Relaxed structures from a DFT study of these cases:
- WCl5 adsorbed on a full inhibitor layer of acetic acid (bound by AcOH + OH* → C2H3O2* + H2O; 3.4 per nm²) on amorphous SiO2 with 4.1 OH per nm²
- the reaction [C2H3O2]* + WCl5 → Cl* + [C2H3O2]WCl4 at a full inhibitor layer of acetic acid (bound by AcOH + OH* → C2H3O2* + H2O; 3.4 per nm²) on amorphous SiO2 with 4.1 OH per nm²
- the reaction O-H* + WCl5 → O-WCl4* + HCl at a full inhibitor layer of acetic acid (bound by AcOH + OH* → C2H3O2* + H2O; 3.4 per nm²) on amorphous SiO2 with 4.1 OH per nm²
- WCl5 adsorbed on a full inhibitor layer of acetic acid (bound by AcOH + OH* → C2H3O2* + H2O; 3.4 per nm²), less one molecule per cell, on amorphous SiO2 with 4.1 OH per nm²
- the reaction O-H* + WCl5 → O-WCl4* + HCl at a full inhibitor layer of acetic acid (bound by AcOH + OH* → C2H3O2* + H2O; 3.4 per nm²), less one molecule per cell, on amorphous SiO2 with 4.1 OH per nm²
- the reaction [C2H3O2]* + WCl5 → Cl* + [C2H3O2]WCl4 at a full inhibitor layer of acetic acid (bound by AcOH + OH* → C2H3O2* + H2O; 3.4 per nm²), less one molecule per cell, on amorphous SiO2 with 4.1 OH per nm²

They can include metastable forms and reference structures, such as a clean host or a free molecule. Learned potentials proposed many of the starting structures, and made any amorphous part.

A slab (C10Cl5H22O65Si29W, net moment 1 μB), relaxed in r2SCAN+rVV10 with the first 34 atoms held:
132
Lattice="12.0481 0 0 -0.1842 12.0409 0 0 0 27.5" pbc="T T F"
H 6.495 8.504 6
H 1.397 2.37 6.221
H 5.891 4.253 6.189
H 11.44 11.547 6.235
O 0.269 11.591 6.618
O 0.771 2.226 6.933
O 8.161 3.645 7.092
H 10.633 4.226 7.212
Si 6.606 3.958 7.436
Si 6.571 8.685 7.449
Si 0.771 0.764 7.654
O 7.192 10.182 7.743
H 2.94 4.14 7.884
Si 9.444 3.98 8.027
O 5.941 2.668 8.148
O 7.549 7.546 8.092
O 5.076 8.57 8.086
O 2.237 0.405 8.21
O 6.488 5.182 8.481
O 9.145 0.083 8.704
O 11.695 0.874 8.784
O 9.067 5.368 8.81
O 3.884 10.753 8.875
O 9.703 2.679 8.951
Si 7.654 6.183 8.968
Si 7.948 10.878 9
Si 3.326 0.06 9.347
Si 10.2 1.178 9.301
Si 4.285 9.267 9.312
O 8.806 9.659 9.647
O 2.968 8.441 9.835
O 6.863 11.426 10.101
O 5.329 9.28 10.562
O 2.308 11.819 10.685
Si 2.998 4.296 9.33
O 2.976 5.888 9.49
O 4.472 1.166 9.659
Si 5.352 2.522 9.657
O 4.374 3.754 9.987
O 1.795 3.558 10.127
O 7.298 6.468 10.511
Si 2.828 7.03 10.594
O 6.538 2.65 10.769
O 10.331 1.101 10.908
Si 9.21 9.488 11.212
O 1.397 6.807 11.324
O 10.693 10.01 11.485
O 11.739 3.277 11.557
O 4.129 7.04 11.586
Si 1.312 3.307 11.658
O 9.018 7.973 11.726
Si 7.104 11.479 11.713
O 9.045 3.173 11.773
Si 10.463 2.368 11.923
Si 7.68 7.093 11.938
Si 4.973 8.404 11.926
Si 7.598 2.458 11.972
Si 2.004 0.289 12.137
O 7.899 0.878 12.072
O 8.195 10.373 12.091
O 1.974 1.923 12.214
O 0.31 11.825 12.299
O 6.411 7.937 12.526
O 1.736 4.582 12.592
Si 1.188 6.106 12.792
Si 11.426 10.625 12.789
O 5.882 11.245 12.752
O 4.009 9.236 12.913
O 8.029 5.91 12.976
O 2.765 11.589 13.221
O 10.748 1.838 13.419
H 5.841 5.07 13.429
O 11.714 6.085 13.394
O 0.234 9.381 13.357
O 7.051 2.859 13.452
O 1.932 7.215 13.734
O 10.343 11.264 13.845
H 4.419 5.99 14.01
Si 3.351 10.281 13.976
C 5.206 5.282 14.279
Si 10.242 0.712 14.445
Si 1.136 8.494 14.372
Si 5.894 11.365 14.393
Si 8.534 5.698 14.484
H 4.693 4.372 14.601
O 9.128 4.228 14.672
O 6.127 0.871 14.799
O 8.708 1.088 14.784
Si 7.33 1.935 14.771
Si 11.261 6.518 14.909
O 9.661 6.792 14.902
O 2.27 9.503 14.905
O 7.162 10.474 14.951
O 4.528 10.755 14.961
O 0.971 0.267 15.215
O 1.544 4.859 15.396
O 0.042 7.836 15.391
C 5.929 5.832 15.454
O 7.232 6.005 15.494
H 9.322 3.91 15.594
H 9.468 9.554 15.7
O 10.962 0.786 15.933
O 11.494 5.328 16.03
C 0.2 0.401 16.133
O 7.164 2.813 16.145
C 0.636 4.683 16.171
C 7.686 10.595 16.209
O 5.258 6.146 16.44
H 8.231 8.567 16.459
C 8.709 9.548 16.484
O 7.341 11.466 16.964
O 9.152 3.234 17.086
C 8.002 2.871 17.217
H 1.51 3.122 17.307
H 11.759 3.254 17.443
C 0.656 3.791 17.361
H 9.152 9.712 17.462
C 0.509 0.136 17.568
H 1.584 0.12 17.721
Cl 2.719 7.166 17.676
H -0.079 11.193 17.822
Cl 5.532 8.803 17.869
H 0.022 0.862 18.216
H 0.755 4.417 18.252
H 7.104 1.413 18.417
W 4.85 6.654 18.398
C 7.36 2.474 18.489
H 6.427 3.026 18.614
Cl 4.146 4.445 18.693
Cl 7.042 6.041 18.814
H 8.03 2.652 19.323
Cl 4.469 7.19 20.564

A slab (C10Cl5H22O65Si29W, net moment 1 μB), relaxed in r2SCAN+rVV10 with the first 34 atoms held:
132
Lattice="12.0481 0 0 -0.1842 12.0409 0 0 0 27.5" pbc="T T F"
H 6.495 8.504 6
H 1.397 2.37 6.221
H 5.891 4.253 6.189
H 11.44 11.547 6.235
O 0.269 11.591 6.618
O 0.771 2.226 6.933
O 8.161 3.645 7.092
H 10.633 4.226 7.212
Si 6.606 3.958 7.436
Si 6.571 8.685 7.449
Si 0.771 0.764 7.654
O 7.192 10.182 7.743
H 2.94 4.14 7.884
Si 9.444 3.98 8.027
O 5.941 2.668 8.148
O 7.549 7.546 8.092
O 5.076 8.57 8.086
O 2.237 0.405 8.21
O 6.488 5.182 8.481
O 9.145 0.083 8.704
O 11.695 0.874 8.784
O 9.067 5.368 8.81
O 3.884 10.753 8.875
O 9.703 2.679 8.951
Si 7.654 6.183 8.968
Si 7.948 10.878 9
Si 3.326 0.06 9.347
Si 10.2 1.178 9.301
Si 4.285 9.267 9.312
O 8.806 9.659 9.647
O 2.968 8.441 9.835
O 6.863 11.426 10.101
O 5.329 9.28 10.562
O 2.308 11.819 10.685
Si 3.002 4.295 9.329
O 3 5.888 9.483
O 4.475 1.161 9.66
Si 5.353 2.518 9.656
O 4.373 3.746 9.99
O 1.791 3.567 10.124
O 7.318 6.438 10.523
Si 2.84 7.027 10.587
O 6.543 2.642 10.765
O 10.34 1.104 10.907
Si 9.196 9.472 11.216
O 1.406 6.796 11.308
O 10.678 10.002 11.486
O 11.745 3.286 11.576
O 4.125 7.045 11.596
Si 1.319 3.312 11.658
O 9.009 7.958 11.74
Si 7.107 11.485 11.714
O 9.052 3.175 11.768
Si 10.47 2.368 11.928
Si 4.968 8.41 11.926
Si 7.606 2.461 11.965
Si 7.664 7.08 11.954
Si 1.999 0.29 12.133
O 7.916 0.88 12.072
O 8.178 10.36 12.098
O 1.967 1.922 12.208
O 0.31 11.809 12.301
O 6.41 7.956 12.491
O 1.773 4.577 12.591
Si 1.233 6.104 12.781
Si 11.422 10.61 12.785
O 5.887 11.286 12.765
O 4.016 9.262 12.908
O 7.945 5.932 13.055
O 2.772 11.612 13.217
O 0.227 9.36 13.343
O 10.752 1.815 13.417
O 7.055 2.863 13.447
O 11.766 6.068 13.389
O 1.968 7.228 13.713
O 10.342 11.243 13.85
Si 3.356 10.302 13.967
H 5.63 4.993 14.178
Si 10.246 0.693 14.447
Si 1.157 8.496 14.351
Si 5.887 11.389 14.403
O 9.273 4.211 14.537
Si 8.613 5.671 14.488
H 4.903 6.573 14.545
O 8.723 1.099 14.804
Si 7.354 1.953 14.766
O 9.725 6.8 14.849
O 6.156 0.884 14.858
Si 11.316 6.512 14.895
O 2.264 9.531 14.886
C 5.225 5.619 14.972
O 4.516 10.795 14.968
O 7.177 10.641 15.101
O 0.987 0.275 15.209
O 6.467 8.517 15.23
H 9.488 3.862 15.433
O 1.575 4.858 15.419
H 4.35 5.16 15.433
O 0.092 7.826 15.391
C 7.252 9.367 15.563
O 7.523 5.813 15.726
O 10.972 0.757 15.935
H 9.333 9.357 15.95
O 11.516 5.319 16.023
C 6.249 5.916 15.999
C 0.212 0.373 16.126
O 7.2 2.859 16.13
C 0.645 4.65 16.158
C 8.402 9.192 16.497
H 8.393 8.194 16.924
O 9.238 3.223 16.996
Cl 3.17 7.313 17.014
H 1.472 3.017 17.222
C 8.056 3.018 17.168
O 5.981 6.238 17.163
H 11.718 3.144 17.293
C 0.617 3.683 17.288
H 8.342 9.943 17.286
C 0.515 0.069 17.555
H 1.401 11.984 17.69
H 11.87 11.181 17.825
H 0.124 0.849 18.208
H 0.678 4.245 18.224
Cl 3.91 4.467 18.422
C 7.383 2.938 18.487
H 6.537 3.627 18.511
H 6.965 1.936 18.612
W 4.631 6.682 18.672
Cl 5.513 8.825 18.728
H 8.081 3.163 19.286
Cl 6.269 6.007 20.142
Cl 3.107 7.091 20.305

A slab (C10H22O65Si29), relaxed in r2SCAN+rVV10 with the first 34 atoms held:
126
Lattice="12.0481 0 0 -0.1842 12.0409 0 0 0 27.5" pbc="T T F"
H 6.495 8.504 6
H 1.397 2.37 6.221
H 5.891 4.253 6.189
H 11.44 11.547 6.235
O 0.269 11.591 6.618
O 0.771 2.226 6.933
O 8.161 3.645 7.092
H 10.633 4.226 7.212
Si 6.606 3.958 7.436
Si 6.571 8.685 7.449
Si 0.771 0.764 7.654
O 7.192 10.182 7.743
H 2.94 4.14 7.884
Si 9.444 3.98 8.027
O 5.941 2.668 8.148
O 7.549 7.546 8.092
O 5.076 8.57 8.086
O 2.237 0.405 8.21
O 6.488 5.182 8.481
O 9.145 0.083 8.704
O 11.695 0.874 8.784
O 9.067 5.368 8.81
O 3.884 10.753 8.875
O 9.703 2.679 8.951
Si 7.654 6.183 8.968
Si 7.948 10.878 9
Si 3.326 0.06 9.347
Si 10.2 1.178 9.301
Si 4.285 9.267 9.312
O 8.806 9.659 9.647
O 2.968 8.441 9.835
O 6.863 11.426 10.101
O 5.329 9.28 10.562
O 2.308 11.819 10.685
Si 3.006 4.294 9.33
O 3.004 5.888 9.478
O 4.474 1.162 9.66
Si 5.355 2.517 9.657
O 4.377 3.746 9.99
O 1.798 3.568 10.131
O 7.315 6.441 10.521
Si 2.844 7.025 10.584
O 6.544 2.635 10.766
O 10.342 1.103 10.907
Si 9.19 9.468 11.218
O 1.409 6.786 11.302
O 10.674 9.993 11.492
O 11.748 3.28 11.576
O 4.128 7.044 11.592
Si 1.321 3.307 11.663
O 9.009 7.955 11.74
Si 7.107 11.488 11.712
O 9.054 3.173 11.764
Si 10.47 2.367 11.926
Si 4.973 8.406 11.925
Si 7.609 2.459 11.965
Si 7.666 7.071 11.958
Si 1.993 0.284 12.133
O 7.924 0.878 12.073
O 8.172 10.358 12.099
O 1.969 1.916 12.215
O 0.301 11.813 12.294
O 6.417 7.961 12.493
O 1.765 4.57 12.604
Si 1.226 6.1 12.775
Si 11.421 10.609 12.783
O 5.875 11.303 12.754
O 4.022 9.257 12.911
O 7.951 5.924 13.049
O 2.748 11.588 13.222
O 10.75 1.812 13.417
O 7.061 2.858 13.448
O 11.758 6.067 13.382
O 0.24 9.374 13.353
O 1.96 7.223 13.707
O 10.342 11.239 13.853
Si 3.353 10.287 13.972
H 5.597 4.884 14.084
H 5.23 6.593 14.301
Si 10.239 0.689 14.443
Si 1.155 8.486 14.354
Si 5.879 11.401 14.391
O 9.275 4.214 14.519
Si 8.567 5.665 14.515
O 8.721 1.093 14.808
Si 7.357 1.956 14.771
C 5.237 5.623 14.8
O 6.154 0.89 14.863
Si 11.288 6.509 14.882
O 9.704 6.793 14.856
O 2.28 9.499 14.906
O 4.51 10.807 14.964
H 4.229 5.382 15.13
O 7.178 10.648 15.062
O 0.995 0.28 15.218
O 6.428 8.543 15.304
H 9.511 3.862 15.403
O 0.081 7.815 15.386
O 1.59 4.917 15.466
C 7.249 9.382 15.557
O 7.483 5.781 15.724
H 9.35 9.348 15.819
O 10.97 0.748 15.932
O 11.501 5.31 16.01
C 6.14 5.729 15.982
C 0.208 0.371 16.126
O 7.191 2.851 16.14
C 0.636 4.668 16.161
C 8.453 9.211 16.426
H 8.455 8.22 16.869
O 9.242 3.19 16.992
O 5.779 5.771 17.126
H 1.494 3.052 17.232
C 8.044 3.101 17.156
H 11.738 3.057 17.166
H 8.456 9.986 17.194
C 0.593 3.66 17.258
C 0.503 0.062 17.557
H 1.391 12.003 17.701
H -0.169 11.159 17.811
H 0.084 0.827 18.21
H 0.527 4.183 18.214
H 6.766 4.221 18.377
C 7.345 3.296 18.452
H 6.638 2.484 18.624
H 8.068 3.368 19.259

A slab (C10Cl5H22O65Si29W, net moment 1 μB), relaxed in r2SCAN+rVV10 with the first 34 atoms held:
132
Lattice="12.0481 0 0 -0.1842 12.0409 0 0 0 27.5" pbc="T T F"
H 6.495 8.504 6
H 1.397 2.37 6.221
H 5.891 4.253 6.189
H 11.44 11.547 6.235
O 0.269 11.591 6.618
O 0.771 2.226 6.933
O 8.161 3.645 7.092
H 10.633 4.226 7.212
Si 6.606 3.958 7.436
Si 6.571 8.685 7.449
Si 0.771 0.764 7.654
O 7.192 10.182 7.743
H 2.94 4.14 7.884
Si 9.444 3.98 8.027
O 5.941 2.668 8.148
O 7.549 7.546 8.092
O 5.076 8.57 8.086
O 2.237 0.405 8.21
O 6.488 5.182 8.481
O 9.145 0.083 8.704
O 11.695 0.874 8.784
O 9.067 5.368 8.81
O 3.884 10.753 8.875
O 9.703 2.679 8.951
Si 7.654 6.183 8.968
Si 7.948 10.878 9
Si 3.326 0.06 9.347
Si 10.2 1.178 9.301
Si 4.285 9.267 9.312
O 8.806 9.659 9.647
O 2.968 8.441 9.835
O 6.863 11.426 10.101
O 5.329 9.28 10.562
O 2.308 11.819 10.685
Si 3.022 4.307 9.322
O 3.067 5.903 9.434
Si 5.352 2.515 9.65
O 4.474 1.16 9.658
O 4.377 3.741 9.995
O 1.803 3.617 10.135
O 7.356 6.392 10.562
Si 2.856 7.015 10.557
O 6.555 2.648 10.735
O 10.336 1.1 10.911
O 1.402 6.734 11.22
Si 9.19 9.46 11.222
O 10.677 9.984 11.504
O 11.764 3.281 11.558
O 4.116 7.044 11.592
O 9.072 3.204 11.684
Si 1.335 3.329 11.661
Si 7.109 11.487 11.707
O 8.983 7.955 11.763
Si 10.472 2.388 11.897
Si 7.63 2.495 11.92
Si 4.952 8.418 11.921
Si 7.649 7.054 12.016
Si 1.973 0.297 12.122
O 7.876 0.903 12.097
O 8.207 10.394 12.087
O 1.983 1.933 12.199
O 0.268 11.856 12.279
O 6.389 7.975 12.492
O 1.762 4.585 12.623
Si 1.214 6.127 12.722
O 5.863 11.198 12.69
Si 11.37 10.67 12.794
O 3.986 9.258 12.901
O 2.705 11.595 13.219
O 7.874 6.033 13.271
O 11.751 6.083 13.325
O 10.664 1.922 13.431
O 7.161 2.995 13.394
O 0.168 9.46 13.445
O 1.925 7.308 13.594
O 10.275 11.35 13.812
Si 3.334 10.304 13.964
Si 1.134 8.525 14.346
Si 5.863 11.405 14.32
Si 10.167 0.777 14.449
H 5.545 5.981 14.439
O 6.047 0.954 14.527
H 4.634 3.199 14.515
H 4.242 7.184 14.534
Si 7.254 1.983 14.663
Si 8.205 6.431 14.842
Si 11.295 6.521 14.829
O 9.756 6.877 14.778
O 8.655 1.21 14.856
O 2.275 9.51 14.905
O 7.201 10.68 14.934
O 4.497 10.845 14.92
C 5.067 6.723 15.078
O 0.965 0.457 15.198
O 7.304 7.741 15.234
O 0.132 7.768 15.382
O 1.744 5.23 15.501
C 4.525 3.208 15.601
C 5.984 7.805 15.575
O 10.92 0.805 15.919
H 4.243 2.194 15.895
H 3.758 3.923 15.882
O 11.583 5.234 15.876
O 6.912 2.893 15.985
O 7.953 5.335 15.993
H 4.632 6.239 15.952
H 9.319 9.876 15.997
C 0.173 0.47 16.108
C 0.831 4.913 16.215
O 5.594 8.718 16.245
C 5.813 3.565 16.253
C 7.447 10.888 16.274
H 10.487 4.272 16.661
C 8.613 10.124 16.787
O 6.762 11.644 16.91
O 5.87 4.479 17.071
H 8.239 9.184 17.198
Cl 9.738 3.384 17.301
H 0.549 3.163 17.374
C 0.468 0.117 17.526
C 0.944 4.173 17.501
H 9.079 10.686 17.594
H 1.54 0.089 17.694
H -0.133 11.166 17.722
H 1.988 4.118 17.795
Cl 9.546 6.821 17.753
W 7.837 5.135 17.977
H 12.019 0.804 18.212
H 0.346 4.656 18.276
Cl 6.376 6.721 18.613
Cl 7.143 3.139 19.019
Cl 8.923 5.184 20.075

A slab (C10Cl4H21O65Si29W, net moment 1 μB), relaxed in r2SCAN+rVV10 with the first 34 atoms held:
130
Lattice="12.0481 0 0 -0.1842 12.0409 0 0 0 27.5" pbc="T T F"
H 6.495 8.504 6
H 1.397 2.37 6.221
H 5.891 4.253 6.189
H 11.44 11.547 6.235
O 0.269 11.591 6.618
O 0.771 2.226 6.933
O 8.161 3.645 7.092
H 10.633 4.226 7.212
Si 6.606 3.958 7.436
Si 6.571 8.685 7.449
Si 0.771 0.764 7.654
O 7.192 10.182 7.743
H 2.94 4.14 7.884
Si 9.444 3.98 8.027
O 5.941 2.668 8.148
O 7.549 7.546 8.092
O 5.076 8.57 8.086
O 2.237 0.405 8.21
O 6.488 5.182 8.481
O 9.145 0.083 8.704
O 11.695 0.874 8.784
O 9.067 5.368 8.81
O 3.884 10.753 8.875
O 9.703 2.679 8.951
Si 7.654 6.183 8.968
Si 7.948 10.878 9
Si 3.326 0.06 9.347
Si 10.2 1.178 9.301
Si 4.285 9.267 9.312
O 8.806 9.659 9.647
O 2.968 8.441 9.835
O 6.863 11.426 10.101
O 5.329 9.28 10.562
O 2.308 11.819 10.685
Si 3.014 4.306 9.323
O 3.044 5.901 9.451
O 4.475 1.162 9.658
Si 5.349 2.519 9.651
O 4.375 3.746 9.991
O 1.799 3.601 10.126
O 7.358 6.382 10.558
Si 2.839 7.022 10.567
O 6.545 2.657 10.749
O 10.324 1.091 10.91
O 1.383 6.767 11.229
Si 9.187 9.47 11.222
O 11.747 3.273 11.535
O 10.673 9.988 11.504
O 4.103 7.049 11.599
O 9.069 3.202 11.691
Si 1.317 3.328 11.651
Si 7.103 11.494 11.708
O 8.985 7.961 11.753
Si 10.467 2.378 11.895
Si 7.627 2.498 11.927
Si 4.95 8.414 11.926
Si 7.663 7.05 11.999
Si 1.969 0.298 12.121
O 7.874 0.907 12.095
O 8.191 10.39 12.09
O 1.965 1.934 12.197
O 0.265 11.851 12.272
O 6.387 7.937 12.488
O 1.71 4.6 12.599
Si 1.176 6.144 12.726
O 5.856 11.242 12.704
Si 11.386 10.654 12.794
O 4.011 9.272 12.914
O 7.96 6.013 13.235
O 2.695 11.584 13.21
O 11.696 6.164 13.299
O 10.676 1.906 13.425
O 7.178 2.987 13.417
O 0.182 9.438 13.428
O 1.927 7.292 13.611
O 10.295 11.326 13.823
Si 3.33 10.304 13.973
H 5.727 5.562 14.322
Si 5.838 11.425 14.333
Si 10.196 0.759 14.447
Si 1.143 8.516 14.356
O 6.063 0.967 14.61
Si 7.294 1.972 14.675
H 4.162 6.344 14.682
O 8.67 1.152 14.832
Si 8.235 6.437 14.796
Si 11.275 6.552 14.833
O 9.739 7.009 14.864
O 2.269 9.516 14.911
O 7.155 10.642 14.937
O 4.458 10.914 14.933
C 5.18 6.18 15.034
O 0.964 0.37 15.211
O 7.174 7.617 15.172
C 5.817 7.511 15.316
O 1.607 5.095 15.365
O 0.136 7.778 15.4
O 5.199 8.468 15.681
O 11.46 5.219 15.796
O 10.933 0.804 15.924
H 9.297 9.778 15.889
O 7.075 2.907 15.999
C 0.659 4.733 16.022
O 8.116 5.353 16.012
H 5.115 5.651 15.989
C 0.175 0.431 16.12
H 4.422 2.28 16.204
C 7.442 10.788 16.263
C 8.615 9.989 16.71
H -0.027 2.973 16.969
C 6.229 3.076 16.974
O 6.782 11.515 16.966
C 5.033 2.215 17.107
C 0.715 3.752 17.136
H 8.241 9.036 17.093
H 5.355 1.173 17.192
H 1.717 3.343 17.216
C 0.459 0.101 17.546
H 9.109 10.509 17.527
H 1.531 0.052 17.713
Cl 9.505 3.283 17.763
O 6.456 3.986 17.783
H -0.16 11.161 17.759
W 8.203 5.222 17.914
H 4.467 2.521 17.981
H 0.421 4.248 18.064
H 12.027 0.815 18.214
Cl 9.995 6.621 18.158
Cl 6.717 6.992 18.196
Cl 7.983 4.782 20.152

A slab (C10H22O65Si29), relaxed in r2SCAN+rVV10 with the first 34 atoms held:
126
Lattice="12.0481 0 0 -0.1842 12.0409 0 0 0 27.5" pbc="T T F"
H 6.495 8.504 6
H 1.397 2.37 6.221
H 5.891 4.253 6.189
H 11.44 11.547 6.235
O 0.269 11.591 6.618
O 0.771 2.226 6.933
O 8.161 3.645 7.092
H 10.633 4.226 7.212
Si 6.606 3.958 7.436
Si 6.571 8.685 7.449
Si 0.771 0.764 7.654
O 7.192 10.182 7.743
H 2.94 4.14 7.884
Si 9.444 3.98 8.027
O 5.941 2.668 8.148
O 7.549 7.546 8.092
O 5.076 8.57 8.086
O 2.237 0.405 8.21
O 6.488 5.182 8.481
O 9.145 0.083 8.704
O 11.695 0.874 8.784
O 9.067 5.368 8.81
O 3.884 10.753 8.875
O 9.703 2.679 8.951
Si 7.654 6.183 8.968
Si 7.948 10.878 9
Si 3.326 0.06 9.347
Si 10.2 1.178 9.301
Si 4.285 9.267 9.312
O 8.806 9.659 9.647
O 2.968 8.441 9.835
O 6.863 11.426 10.101
O 5.329 9.28 10.562
O 2.308 11.819 10.685
Si 3.002 4.296 9.329
O 2.998 5.89 9.475
O 4.473 1.164 9.66
Si 5.353 2.521 9.655
O 4.374 3.749 9.988
O 1.796 3.572 10.135
O 7.308 6.46 10.516
Si 2.843 7.025 10.584
O 6.543 2.651 10.76
O 10.335 1.103 10.909
Si 9.202 9.482 11.214
O 1.406 6.787 11.303
O 10.689 10.002 11.484
O 11.747 3.277 11.571
O 4.132 7.038 11.586
Si 1.32 3.307 11.665
O 9.013 7.971 11.733
Si 7.105 11.488 11.711
O 9.05 3.18 11.766
Si 10.464 2.371 11.923
Si 4.975 8.402 11.928
Si 7.6 2.472 11.966
Si 7.676 7.083 11.951
Si 2.001 0.285 12.137
O 7.898 0.888 12.076
O 8.194 10.381 12.091
O 1.975 1.918 12.216
O 0.307 11.82 12.303
O 6.413 7.946 12.519
O 1.753 4.572 12.611
O 5.874 11.262 12.742
Si 1.212 6.103 12.775
Si 11.42 10.618 12.785
O 4.009 9.243 12.906
O 8 5.92 13.014
O 2.755 11.586 13.226
O 10.736 1.833 13.421
O 7.054 2.883 13.444
O 11.746 6.067 13.39
O 0.225 9.376 13.364
O 1.948 7.223 13.709
H 5.405 5.306 13.774
O 10.336 11.256 13.842
Si 3.355 10.279 13.973
Si 10.223 0.702 14.435
Si 1.147 8.49 14.359
Si 5.882 11.384 14.38
Si 8.533 5.713 14.522
O 9.176 4.244 14.652
H 4.085 6.064 14.711
O 6.117 0.891 14.788
O 8.695 1.084 14.791
Si 7.326 1.948 14.751
C 5.062 5.593 14.77
Si 11.28 6.513 14.892
O 9.698 6.808 14.874
O 2.273 9.5 14.906
O 7.164 10.506 14.928
O 4.522 10.774 14.961
O 0.967 0.27 15.237
H 5 4.672 15.354
C 6.048 6.516 15.404
O 0.081 7.813 15.396
O 1.588 4.92 15.507
H 9.381 3.919 15.556
O 7.303 5.96 15.563
H 9.383 9.514 15.711
O 5.825 7.62 15.809
O 10.94 0.76 15.93
O 11.488 5.309 16.016
C 0.172 0.366 16.137
O 7.159 2.809 16.139
C 0.618 4.663 16.178
C 7.59 10.546 16.22
H 8.129 8.532 16.444
C 8.62 9.506 16.49
O 7.157 11.344 17.015
H 11.695 3.041 17.145
O 9.149 3.179 17.103
C 7.977 2.886 17.207
H 1.447 3.024 17.243
C 0.551 3.639 17.26
H 9.056 9.658 17.474
C 0.446 0.045 17.57
H 1.332 12.01 17.735
H 11.844 11.123 17.795
H -0.01 0.783 18.227
H 0.47 4.149 18.222
H 6.993 1.532 18.467
C 7.282 2.586 18.487
H 6.365 3.172 18.554
H 7.934 2.785 19.331

A slab (C10Cl5H22O65Si29W, net moment 1 μB), relaxed in r2SCAN+rVV10 with the first 34 atoms held:
132
Lattice="12.0481 0 0 -0.1842 12.0409 0 0 0 27.5" pbc="T T F"
H 6.495 8.504 6
H 1.397 2.37 6.221
H 5.891 4.253 6.189
H 11.44 11.547 6.235
O 0.269 11.591 6.618
O 0.771 2.226 6.933
O 8.161 3.645 7.092
H 10.633 4.226 7.212
Si 6.606 3.958 7.436
Si 6.571 8.685 7.449
Si 0.771 0.764 7.654
O 7.192 10.182 7.743
H 2.94 4.14 7.884
Si 9.444 3.98 8.027
O 5.941 2.668 8.148
O 7.549 7.546 8.092
O 5.076 8.57 8.086
O 2.237 0.405 8.21
O 6.488 5.182 8.481
O 9.145 0.083 8.704
O 11.695 0.874 8.784
O 9.067 5.368 8.81
O 3.884 10.753 8.875
O 9.703 2.679 8.951
Si 7.654 6.183 8.968
Si 7.948 10.878 9
Si 3.326 0.06 9.347
Si 10.2 1.178 9.301
Si 4.285 9.267 9.312
O 8.806 9.659 9.647
O 2.968 8.441 9.835
O 6.863 11.426 10.101
O 5.329 9.28 10.562
O 2.308 11.819 10.685
Si 2.989 4.288 9.333
O 2.962 5.881 9.488
O 4.472 1.165 9.66
Si 5.35 2.523 9.656
O 4.367 3.75 9.986
O 1.788 3.552 10.139
O 7.307 6.459 10.517
Si 2.839 7.029 10.587
O 6.535 2.652 10.768
O 10.332 1.101 10.907
Si 9.21 9.478 11.212
O 1.403 6.829 11.321
O 10.699 9.994 11.478
O 11.742 3.274 11.589
O 4.136 7.029 11.577
Si 1.313 3.303 11.676
O 9.011 7.968 11.732
Si 7.109 11.476 11.71
O 9.044 3.173 11.77
Si 10.458 2.363 11.93
Si 4.976 8.394 11.923
Si 7.594 2.467 11.972
Si 7.674 7.08 11.953
Si 2.005 0.284 12.14
O 7.882 0.881 12.085
O 8.211 10.385 12.09
O 1.978 1.919 12.23
O 0.318 11.804 12.313
O 6.414 7.948 12.521
O 1.775 4.587 12.59
O 5.883 11.216 12.739
Si 1.208 6.107 12.768
Si 11.431 10.597 12.786
O 3.99 9.23 12.892
O 8.017 5.913 13.007
O 2.779 11.599 13.225
O 0.241 9.342 13.337
O 10.711 1.798 13.413
O 11.754 6.063 13.399
O 7.056 2.867 13.458
O 1.952 7.17 13.764
O 10.349 11.229 13.851
Si 3.35 10.273 13.959
Si 10.23 0.678 14.445
H 4.359 3.938 14.38
Si 1.149 8.473 14.363
Si 5.891 11.341 14.374
Si 8.558 5.733 14.513
O 9.169 4.254 14.682
O 6.116 0.852 14.763
O 8.697 1.061 14.815
Si 7.324 1.915 14.753
H 2.756 3.272 14.79
Si 11.296 6.504 14.907
O 9.717 6.831 14.851
O 2.264 9.505 14.889
O 7.172 10.47 14.943
O 0.417 3.608 15.042
O 4.531 10.728 14.954
O 0.968 0.212 15.236
C 3.75 3.493 15.174
O 0.077 7.822 15.402
H 4.26 2.587 15.503
H 9.271 3.919 15.605
Cl 7.036 6.113 15.806
H 9.474 9.685 15.769
O 10.949 0.732 15.937
C 0.178 0.325 16.139
O 7.08 2.761 16.137
C 0.066 4.146 16.059
O 11.55 5.383 16.08
C 7.591 10.563 16.238
C 3.669 4.448 16.288
H 8.309 8.591 16.476
C 8.698 9.61 16.532
O 2.627 5.134 16.569
Cl 4.218 7.749 16.77
O 7.094 11.338 17.016
O 9.008 3.281 17.139
O 4.644 4.686 17.085
C 7.841 2.954 17.224
C 0.151 3.559 17.427
H 0.953 2.826 17.457
H 9.097 9.8 17.524
H 11.248 3.069 17.643
C 0.271 12.028 17.568
H -0.079 11.006 17.739
H 1.525 0.018 17.756
H 11.958 0.639 18.247
H 0.313 4.329 18.177
W 3.561 6.07 18.2
C 7.104 2.738 18.495
H 6.166 3.294 18.468
H 6.85 1.677 18.559
Cl 1.636 7.125 18.67
H 7.712 3.035 19.345
Cl 2.951 4.257 19.535
Cl 5.341 6.456 19.522
